Relaxed point defects in Rh7Ir3 (C2/m)

Each is one defect in a periodic cell, named by the atoms that it adds and removes. Nearby atoms may have rearranged, and its site needn't be the most stable one. Unless it was free, the lattice is the bulk crystal's, which may come from another functional.

In in place of one Ir atom (InIr17Rh42), relaxed in PBEsol:
60
Lattice="5.7939 -5.6886 5.2634 11.5877 0 10.5268 -2.0915 0 10.527" pbc="T T T"
Ir 3.149 -1.889 4.729
Rh 4.204 -3.752 6.293
Rh 6.869 -3.75 6.822
Rh 2.644 -1.888 7.369
In 5.275 -5.686 7.897
Ir 5.275 -1.896 7.897
Rh 7.96 -5.686 8.434
Rh 7.907 -1.887 8.424
Rh 3.681 -3.75 8.972
Rh 6.347 -3.752 9.5
Ir 8.944 -3.795 9.992
Ir 2.098 -1.881 10.004
Rh 4.748 -1.888 10.533
Rh 4.741 -5.686 10.582
Ir 7.389 -5.686 11.044
Ir 7.401 -1.889 11.064
Rh 10.009 -5.687 11.576
Rh 3.171 -3.787 11.58
Rh 9.998 -1.932 11.556
Rh 12.634 -5.686 12.105
Rh 5.795 -3.785 12.103
Rh 12.663 -1.934 12.085
Rh 8.439 -3.796 12.633
Rh 1.603 -1.896 12.634
Ir 4.23 -5.686 13.16
Ir 11.069 -3.788 13.16
Ir 4.229 -1.898 13.16
Rh 6.851 -5.686 13.68
Rh 13.699 -3.797 13.687
Rh 6.856 -1.896 13.685
Rh 9.503 -5.686 14.215
Rh 2.664 -3.786 14.217
Rh 9.475 -1.934 14.235
Rh 12.128 -5.687 14.744
Rh 5.288 -3.787 14.741
Rh 12.14 -1.931 14.764
Ir 14.749 -5.686 15.276
Ir 7.893 -3.803 15.268
Rh 3.718 -5.686 15.738
Rh 10.542 -3.797 15.796
Rh 3.71 -1.887 15.788
Ir 6.351 -5.686 16.323
Ir 13.194 -3.795 16.328
Ir 6.36 -1.881 16.316
Rh 8.965 -1.897 16.843
Rh 8.966 -5.686 16.851
Rh 11.576 -5.686 17.367
Rh 11.588 -1.898 17.367
Rh 14.178 -5.686 17.887
Rh 7.397 -3.788 17.898
Ir 10.023 -3.786 18.423
Rh 12.649 -3.788 18.949
Rh 8.47 -5.687 19.479
Rh 8.458 -1.898 19.48
Rh 11.08 -5.686 19.996
Rh 11.081 -1.897 20.004
Ir 13.695 -5.686 20.524
Rh 9.504 -3.797 21.051
Ir 12.153 -3.803 21.579
Rh 13.196 -5.686 23.167
